Relaxed structures: R-3 NaBiO3(0001) on R-3c Ga2O3(01-12)

2 cells of NaBiO3(0001) on 2 of Ga2O3(01-12), with [1-210] along [01-1-1]; the film is strained by +3.2% and −4.7% in the plane and +0.8% along its normal. The learned potential PET-MAD placed the film on the substrate, for up to three pairs of terminations. DFT then relaxed up to 6 Å on each side of the interface, with the rest of the substrate held and the rest of the film rigid, and the same atoms of each slab alone.

The interface (16 Bi, 40 Ga, 16 Na and 108 O atoms), relaxed in r2SCAN+rVV10:
180
Lattice="0 5.3197 0 -9.971 0 0 0 0 51.2" pbc="T T F"
O -8.208 0.865 6.794
O -3.223 0.865 6.794
O -9.237 3.525 6.795
O -4.252 3.525 6.795
Ga -7.651 2.64 7.22
Ga -2.666 2.64 7.22
Ga -9.793 5.299 7.219
Ga -4.808 5.299 7.219
O -5.942 1.434 7.784
O -0.957 1.434 7.784
O -6.517 4.095 7.783
O -1.532 4.095 7.783
Ga -7.432 0.275 8.595
Ga -2.447 0.275 8.595
Ga -5.028 2.933 8.595
Ga -0.043 2.933 8.595
O -8.258 2.186 9.027
O -3.272 2.186 9.027
O -9.186 4.846 9.026
O -4.201 4.846 9.026
O -6.71 0.429 10.38
O -1.725 0.429 10.38
O -5.751 3.087 10.38
O -0.766 3.087 10.38
Ga -9.968 4.985 10.75
Ga -4.983 4.985 10.75
Ga -7.48 2.326 10.752
Ga -2.495 2.326 10.752
O -8.991 1.133 11.508
O -4.005 1.133 11.508
O -8.458 3.793 11.508
O -3.473 3.793 11.508
Ga -4.986 2.605 12.273
Ga 0 2.605 12.273
Ga -7.478 5.265 12.273
Ga -2.493 5.265 12.273
O -6.722 1.842 12.61
O -1.736 1.842 12.61
O -5.742 4.502 12.61
O -0.756 4.502 12.61
O -8.235 0.101 14.038
O -3.249 0.101 14.038
O -9.215 2.76 14.038
O -4.229 2.76 14.038
Ga -7.478 1.997 14.375
Ga -2.493 1.997 14.375
Ga -4.986 4.657 14.375
Ga 0 4.657 14.375
O -5.966 0.809 15.139
O -0.98 0.809 15.139
O -6.498 3.469 15.139
O -1.513 3.469 15.139
Ga -4.986 2.281 15.904
Ga 0 2.281 15.904
Ga -7.478 4.941 15.904
Ga -2.493 4.941 15.904
O -8.235 1.518 16.241
O -3.249 1.518 16.241
O -9.215 4.178 16.241
O -4.229 4.178 16.241
O -5.742 2.437 17.669
O -0.756 2.437 17.669
O -6.722 5.097 17.669
O -1.736 5.097 17.669
Ga -7.478 1.674 18.006
Ga -2.493 1.674 18.006
Ga -4.986 4.333 18.006
Ga 0 4.333 18.006
O -4.01 0.489 18.737
O -3.474 3.15 18.728
O -8.988 0.473 18.766
O -8.457 3.135 18.776
Ga -9.97 1.942 19.538
Ga -4.996 1.953 19.483
Ga -7.497 4.613 19.542
Ga -2.476 4.595 19.5
O -6.723 1.189 19.889
O -1.723 1.188 19.879
O -0.746 3.834 19.902
O -5.76 3.875 19.887
O -4.206 2.138 21.171
O -3.22 4.757 21.208
O -9.23 2.014 21.299
O -8.252 4.748 21.32
Ga -2.495 1.302 21.643
Ga -4.95 4.136 21.598
Ga -7.49 1.306 21.651
Ga -0.05 3.955 21.696
O -1.014 0.103 22.52
O -5.99 0.19 22.484
O -6.544 2.787 22.452
O -1.561 2.775 22.497
Ga -4.894 1.813 22.912
Ga 0 1.602 23.185
Ga -7.608 4.201 23.178
O -3.376 0.789 23.331
Ga -2.547 4.304 23.262
O -9.275 3.4 23.431
O -4.268 3.523 23.405
O -8.266 0.727 23.623
Na -5.046 5.268 24.62
O -0.206 1.317 25.145
O -7.352 4.163 25.178
O -2.043 4.157 25.261
O -6.311 1.65 25.567
Na -9.813 3.405 25.568
O -3.277 1.388 25.788
Bi -8.131 0.646 25.916
O -4.81 4.33 26.388
Bi -1.544 0.505 26.557
Bi -3.243 3.131 26.809
Bi -6.448 3.21 26.974
O -9.687 5.004 27.135
O -8.28 2.225 27.369
O -1.558 2.215 27.745
O -7.086 4.994 27.753
O -2.591 4.716 28.017
O -4.825 2.477 28.164
Na -4.834 0.286 28.664
Na -9.832 3.314 28.789
Na -8.094 0.585 29.569
Na -3.088 3.182 29.849
O -3.212 1.123 30.675
O -6.137 1.387 30.671
O -9.927 1.515 30.698
O -8.197 3.783 30.675
O -1.152 4.046 30.671
O -4.942 4.174 30.698
Bi -1.493 0.485 31.7
Bi -6.478 3.145 31.7
Bi -4.729 0.475 32.054
Bi -9.714 3.135 32.054
O -1.282 2.105 33.055
O -5.07 2.233 33.083
O -7.996 2.495 33.077
O -6.268 4.765 33.055
O -0.085 4.893 33.083
O -3.011 5.155 33.077
Na -8.116 0.445 34.087
Na -3.13 3.105 34.087
Na -1.43 0.515 34.919
Na -6.415 3.175 34.919
O -6.536 1.123 35.927
O -9.461 1.387 35.922
O -3.28 1.515 35.949
O -1.55 3.783 35.927
O -4.476 4.046 35.922
O -8.265 4.174 35.949
Bi -4.817 0.485 36.952
Bi -9.802 3.145 36.952
Bi -8.053 0.475 37.305
Bi -3.067 3.135 37.305
O -4.606 2.105 38.307
O -8.394 2.233 38.334
O -1.349 2.495 38.328
O -9.591 4.765 38.307
O -3.408 4.893 38.334
O -6.334 5.155 38.328
Na -1.468 0.445 39.338
Na -6.454 3.105 39.338
Na -4.713 0.516 40.185
Na -9.698 3.176 40.185
O -9.76 1.132 41.231
O -2.794 1.391 41.224
O -6.583 1.48 41.224
O -4.774 3.792 41.231
O -7.78 4.051 41.224
O -1.597 4.139 41.224
Bi -8.083 0.466 42.336
Bi -3.097 3.126 42.336
Bi -1.349 0.461 42.507
Bi -6.334 3.121 42.507
O -7.826 2.126 43.597
O -1.65 2.188 43.603
O -4.679 2.475 43.616
O -6.635 4.847 43.603
O -2.841 4.786 43.597
O -9.664 5.135 43.616
Na -4.716 0.383 44.377
Na -9.702 3.043 44.377

The strained slab of R-3 NaBiO3(0001) alone (16 Bi, 16 Na and 48 O atoms), relaxed in r2SCAN+rVV10:
80
Lattice="0 5.3197 0 -9.971 0 0 0 0 33.6" pbc="T T F"
Na -4.853 0.603 6.93
Na -9.839 3.262 6.93
O -9.874 1.169 7.683
O -6.73 1.521 7.699
O -2.93 1.457 7.697
O -4.888 3.829 7.683
O -7.915 4.117 7.696
O -1.745 4.181 7.7
Bi -8.217 0.522 8.79
Bi -3.232 3.182 8.791
Bi -1.483 0.517 8.961
Bi -6.469 3.177 8.961
O -7.966 2.165 10.075
O -1.782 2.248 10.073
O -4.797 2.51 10.065
O -2.981 4.825 10.076
O -6.767 4.907 10.073
O -9.783 5.17 10.066
Na -4.853 0.466 11.111
Na -9.837 3.125 11.11
Na -8.075 0.546 11.973
Na -3.089 3.207 11.973
O -3.209 1.138 12.97
O -6.135 1.402 12.966
O -9.925 1.53 12.992
O -8.195 3.798 12.97
O -1.149 4.062 12.966
O -4.939 4.19 12.992
Bi -1.49 0.5 13.995
Bi -6.476 3.16 13.995
Bi -4.726 0.49 14.348
Bi -9.712 3.15 14.348
O -1.28 2.12 15.35
O -6.265 4.78 15.35
O -5.068 2.248 15.377
O -7.994 2.51 15.372
O -0.082 4.908 15.377
O -3.008 5.17 15.372
Na -8.113 0.46 16.381
Na -3.128 3.12 16.381
Na -1.427 0.53 17.213
Na -6.413 3.19 17.213
O -6.533 1.138 18.221
O -9.459 1.402 18.217
O -3.277 1.53 18.243
O -1.548 3.798 18.221
O -4.473 4.062 18.217
O -8.263 4.19 18.243
Bi -4.814 0.5 19.246
Bi -9.8 3.16 19.246
Bi -8.05 0.49 19.599
Bi -3.065 3.15 19.599
O -4.604 2.12 20.601
O -8.391 2.248 20.629
O -1.346 2.51 20.623
O -9.589 4.78 20.601
O -3.406 4.908 20.629
O -6.332 5.17 20.623
Na -1.466 0.46 21.632
Na -6.451 3.12 21.632
Na -4.711 0.532 22.479
Na -9.696 3.192 22.479
O -9.757 1.147 23.526
O -2.792 1.407 23.518
O -6.58 1.495 23.519
O -4.772 3.807 23.526
O -7.777 4.067 23.518
O -1.595 4.155 23.519
Bi -8.08 0.481 24.631
Bi -3.095 3.141 24.631
Bi -1.346 0.477 24.802
Bi -6.332 3.137 24.802
O -7.824 2.142 25.892
O -1.647 2.203 25.898
O -4.676 2.49 25.911
O -2.838 4.801 25.892
O -6.633 4.863 25.898
O -9.662 5.15 25.911
Na -4.714 0.399 26.672
Na -9.699 3.059 26.672
